Relaxed structures: In0.125Al0.875As/In0.5Al0.5P on GaAs(110)

Each layer is strained to the substrate's lattice, and an alloy is one quasirandom cell.

A superlattice of the two layers (Al44As32In20P32), relaxed in r2SCAN:
128
Lattice="7.9917 0 0 0 11.302 0 0 0 32.3412" pbc="T T T"
Al 4.014 0.041 0.988
In 7.978 0.044 0.968
As 5.995 4.259 0.983
Al 4.014 5.721 0.969
Al 7.972 5.731 1.014
As 2.102 9.848 1.022
As 5.892 9.82 0.992
As 1.996 4.344 1.069
As 3.999 1.455 3.017
Al 2.016 2.905 3.039
Al 5.979 2.908 3.045
As 4.008 7.09 3.015
As 7.982 7.116 3.04
Al 5.982 8.506 3.035
As 0.001 1.532 3.106
Al 2.013 8.506 3.058
Al 4.01 0.029 5.037
Al 7.978 0.024 5.029
As 2.005 4.384 4.964
Al 4.013 5.728 5.036
As 5.992 9.899 5.046
As 5.981 4.296 5.068
Al 7.971 5.728 5.056
As 2 9.925 5.067
As 7.896 1.444 6.99
As 4.095 1.355 7.097
In 2.022 2.902 7.086
Al 5.974 2.895 7.084
As 0 7.104 7.093
As 3.996 7.079 7.074
Al 2.012 8.507 7.082
Al 5.98 8.504 7.08
As 5.994 4.273 9.127
Al 4.014 5.721 9.129
Al 7.973 5.724 9.13
As 2.094 9.838 9.132
As 5.898 9.813 9.148
Al 4.011 0.026 9.152
In 7.979 0.036 9.156
As 1.998 4.362 9.231
As 7.981 7.113 11.146
As 3.998 1.459 11.165
Al 2.018 2.908 11.188
Al 5.976 2.91 11.183
As 4.009 7.086 11.163
Al 2.013 8.496 11.173
Al 5.981 8.498 11.192
As 0 1.548 11.27
As 2.005 4.362 13.138
Al 4.01 0.034 13.179
Al 7.979 0.027 13.176
As 5.982 4.28 13.226
Al 4.013 5.717 13.176
Al 7.971 5.722 13.162
As 2.001 9.94 13.166
As 5.992 9.916 13.192
As 3.996 7.15 15.145
As 7.99 7.182 15.126
As 7.894 1.379 15.184
In 2.024 2.842 15.245
Al 5.973 2.837 15.228
Al 2.014 8.556 15.201
As 4.101 1.292 15.28
Al 5.976 8.552 15.252
P 5.99 4.098 17.208
P 2.095 9.837 17.182
P 1.997 4.222 17.334
In 4.033 5.677 17.311
In 7.951 5.674 17.26
P 5.886 9.728 17.324
Al 4.023 11.182 17.305
In 7.956 11.2 17.319
P 3.995 1.127 19.332
In 5.955 2.726 19.347
P 7.885 7.144 19.308
In 2.035 8.491 19.345
In 2.038 2.727 19.354
Al 5.964 8.485 19.363
P 0.002 1.253 19.451
P 4.113 7.035 19.452
P 2.106 4.309 21.326
P 5.994 9.845 21.34
P 5.878 4.191 21.436
Al 4.027 5.663 21.373
In 7.955 5.663 21.355
P 1.997 9.951 21.442
Al 4.026 11.204 21.371
Al 7.961 11.214 21.376
P 7.885 1.369 23.229
P 3.998 7.13 23.238
P 4.109 1.253 23.341
In 2.035 2.734 23.302
Al 5.961 2.735 23.305
P 0 7.24 23.34
Al 2.029 8.489 23.306
Al 5.964 8.482 23.308
P 5.99 4.076 25.243
P 2.104 9.84 25.237
P 1.996 4.191 25.35
In 4.029 5.667 25.33
In 7.953 5.666 25.327
P 5.88 9.731 25.339
Al 4.027 11.197 25.313
In 7.955 11.204 25.306
P 3.996 1.118 27.358
In 2.035 2.718 27.386
In 5.959 2.718 27.388
P 7.885 7.144 27.376
In 2.033 8.501 27.4
Al 5.964 8.49 27.38
P 0.002 1.231 27.461
P 4.111 7.038 27.477
P 2.104 4.331 29.325
P 5.876 4.208 29.45
Al 4.026 5.672 29.405
In 7.953 5.669 29.426
P 5.994 9.826 29.367
Al 4.025 11.197 29.402
Al 7.96 11.209 29.402
P 1.995 9.933 29.515
P 7.889 1.434 31.202
P 4.101 1.313 31.327
In 2.033 2.794 31.315
Al 5.961 2.788 31.329
P 3.997 7.065 31.335
Al 5.967 8.436 31.315
Al 2.026 8.443 31.364
P 7.991 7.173 31.474
